Relaxed structures: Fm-3m Au(110) on Fd-3m Gd2Ti2O7(110)

6 cells of Au(110) on 1 of Gd2Ti2O7(110), with [1-1-1] along [1-10]; the film is strained by +0.6% and +0.6% in the plane and −0.7% along its normal. The learned potential PET-MAD placed the film on the substrate, for up to three pairs of terminations. DFT then relaxed up to 6 Å on each side of the interface, with the rest of the substrate held and the rest of the film rigid, and the same atoms of each slab alone.

The interface (Au48Gd24O84Ti24), relaxed in r2SCAN+rVV10:
180
Lattice="7.1646 0 0 0 10.1322 0 0 0 48" pbc="T T F"
O 2.019 7.668 7.221
O 5.14 7.67 7.219
Gd 7.162 9.117 7.545
Ti 3.579 8.652 7.571
O 2.165 0.037 7.752
O 5.001 0.038 7.752
O 0.003 0.844 8.884
O -0.001 4.925 9.098
Ti 5.284 1.106 9.249
O 3.583 1.971 9.159
O 3.581 5.237 9.166
Gd 1.806 6.44 9.194
Gd 5.359 6.439 9.194
O 7.163 7.857 9.227
Ti 1.88 1.105 9.251
O 3.582 8.11 9.284
O 1.452 2.629 10.474
O 5.713 2.629 10.471
Gd 3.585 3.728 10.669
Ti 0 3.934 10.65
O 2.018 10.125 10.684
O 5.145 10.126 10.683
Ti 3.584 8.808 11.141
Gd 0.002 8.747 11.172
O 1.447 5.11 11.288
O 5.716 5.109 11.285
O 2.129 7.631 11.329
O 5.037 7.632 11.331
Gd 1.729 1.419 12.743
Gd 5.431 1.415 12.747
O 3.581 2.607 12.671
O 7.163 3.006 12.734
O 3.583 9.737 12.735
O 7.163 0.065 12.792
O 3.585 5.589 12.797
Ti 1.809 6.254 12.76
Ti 5.376 6.258 12.761
O 0 7.163 12.773
O 1.461 5.066 14.193
O 5.704 5.066 14.193
O 2.122 7.599 14.193
O 5.043 7.599 14.193
Ti 0 3.8 14.524
Gd 3.582 3.8 14.524
Gd 0 8.866 14.524
Ti 3.582 8.866 14.524
O 2.122 0 14.854
O 5.043 0 14.854
O 1.461 2.533 14.854
O 5.704 2.533 14.854
O 0 0.468 16.315
Ti 1.791 1.266 16.315
Ti 5.373 1.266 16.315
O 3.582 2.066 16.315
O 0 4.598 16.315
O 3.582 5.066 16.315
Gd 1.791 6.333 16.315
Gd 5.373 6.333 16.315
O 0 7.599 16.315
O 3.582 8.067 16.315
O 2.122 0 17.775
O 5.043 0 17.775
O 1.461 2.533 17.775
O 5.704 2.533 17.775
Ti 0 3.8 18.106
Gd 3.582 3.8 18.106
Gd 0 8.866 18.106
Ti 3.582 8.866 18.106
O 1.461 5.066 18.437
O 5.704 5.066 18.437
O 2.122 7.599 18.437
O 5.043 7.599 18.437
O 0 0 19.897
Gd 1.791 1.266 19.897
Gd 5.373 1.266 19.897
O 3.582 2.533 19.897
O 0 3.001 19.897
O 3.582 5.534 19.897
Ti 1.791 6.333 19.897
Ti 5.373 6.333 19.897
O 0 7.132 19.897
O 3.582 9.665 19.897
O 1.461 5.066 21.358
O 5.704 5.066 21.358
O 2.122 7.599 21.358
O 5.043 7.599 21.358
Ti 0 3.8 21.688
Gd 3.582 3.8 21.688
Gd 0 8.866 21.688
Ti 3.582 8.866 21.688
O 2.122 0 22.019
O 5.043 0 22.019
O 1.461 2.533 22.019
O 5.704 2.533 22.019
O 0.002 0.522 23.441
Ti 1.792 1.197 23.457
Ti 5.386 1.198 23.453
O 3.587 2.065 23.462
O 7.162 4.623 23.492
O 3.58 5.108 23.459
Gd 1.839 6.465 23.478
Gd 5.31 6.474 23.498
O 7.16 7.672 23.545
O 3.578 8.096 23.476
O 2.14 0.041 24.929
O 5.048 0.025 24.936
O 5.719 2.541 24.916
O 1.46 2.55 24.919
Ti 0.002 3.727 25.122
Gd 3.595 3.663 25.113
O 1.549 5.067 25.545
Gd 7.14 8.827 25.519
Ti 3.591 8.991 25.526
O 5.604 5.051 25.558
O 2.101 7.689 25.685
O 5.022 7.66 25.687
Ti 1.683 6.237 26.927
O 0.015 3.037 26.974
Ti 5.439 6.176 26.979
O 0.023 0.137 27.124
Gd 1.815 1.343 27.055
Gd 5.383 1.336 27.078
O 3.615 2.819 27.119
O 7.13 7.054 27.054
O 3.593 9.944 27.11
O 3.553 6.008 27.356
O 5.716 4.984 28.387
O 1.353 5.101 28.382
Ti 7.146 3.612 28.7
Gd 3.409 4.225 28.82
O 5.803 2.4 29.104
O 1.622 2.593 29.05
Au 2.502 1.47 30.803
Au 4.954 8.347 30.841
Au 2.684 6.691 30.942
Au 0.049 10.065 30.88
Au 5.125 3.207 31.083
Au 0.36 5.051 31.101
Au 4.867 0.676 32.217
Au 2.74 4.113 32.169
Au 5.045 5.841 32.188
Au 0.185 7.6 32.229
Au 2.517 9.21 32.156
Au 0.311 2.462 32.34
Au 2.623 1.62 33.733
Au 0.165 10.095 33.744
Au 4.995 3.306 33.819
Au 0.184 5.045 33.846
Au 2.536 6.724 33.775
Au 4.93 8.333 33.751
Au 4.966 0.76 35.168
Au 0.214 2.466 35.191
Au 2.573 4.171 35.152
Au 4.931 5.868 35.169
Au 0.166 7.585 35.168
Au 2.564 9.243 35.151
Au 2.576 1.636 36.652
Au 4.964 3.324 36.652
Au 0.188 5.013 36.652
Au 2.576 6.702 36.652
Au 4.964 8.391 36.652
Au 0.188 10.079 36.652
Au 4.966 0.791 38.048
Au 0.189 2.48 38.048
Au 2.577 4.168 38.048
Au 4.966 5.857 38.048
Au 0.189 7.546 38.048
Au 2.577 9.235 38.048
Au 2.574 1.629 39.632
Au 4.962 3.317 39.632
Au 0.186 5.006 39.632
Au 2.574 6.695 39.632
Au 4.962 8.384 39.632
Au 0.186 10.072 39.632
Au 4.963 0.783 40.866
Au 0.187 2.472 40.866
Au 2.575 4.16 40.866
Au 4.963 5.849 40.866
Au 0.187 7.538 40.866
Au 2.575 9.226 40.866

The strained slab of Fm-3m Au(110) alone (Au48), relaxed in r2SCAN+rVV10:
48
Lattice="7.1646 0 0 0 10.1322 0 0 0 23.04" pbc="T T F"
Au 2.575 1.646 6.572
Au 4.967 3.333 6.572
Au 0.193 5.018 6.571
Au 2.581 6.709 6.572
Au 4.968 8.399 6.572
Au 0.188 10.088 6.573
Au 4.963 0.798 7.814
Au 0.188 2.486 7.82
Au 2.579 4.176 7.817
Au 4.969 5.864 7.815
Au 0.191 7.552 7.813
Au 2.577 9.242 7.811
Au 2.574 1.636 9.394
Au 4.962 3.325 9.394
Au 0.186 5.016 9.393
Au 2.574 6.704 9.393
Au 4.961 8.392 9.393
Au 0.185 10.079 9.394
Au 4.961 0.791 10.768
Au 0.185 2.481 10.768
Au 2.574 4.17 10.768
Au 4.962 5.858 10.768
Au 0.185 7.547 10.768
Au 2.573 9.235 10.767
Au 2.572 1.636 12.259
Au 4.961 3.325 12.259
Au 0.184 5.014 12.259
Au 2.572 6.702 12.259
Au 4.961 8.391 12.259
Au 0.184 10.08 12.259
Au 4.962 0.791 13.656
Au 0.185 2.48 13.656
Au 2.574 4.169 13.656
Au 4.962 5.858 13.656
Au 0.185 7.546 13.656
Au 2.574 9.235 13.656
Au 2.57 1.629 15.239
Au 4.959 3.318 15.239
Au 0.182 5.007 15.239
Au 2.57 6.695 15.239
Au 4.959 8.384 15.239
Au 0.182 10.073 15.239
Au 4.959 0.783 16.474
Au 0.183 2.472 16.474
Au 2.571 4.161 16.474
Au 4.959 5.849 16.474
Au 0.183 7.538 16.474
Au 2.571 9.227 16.474
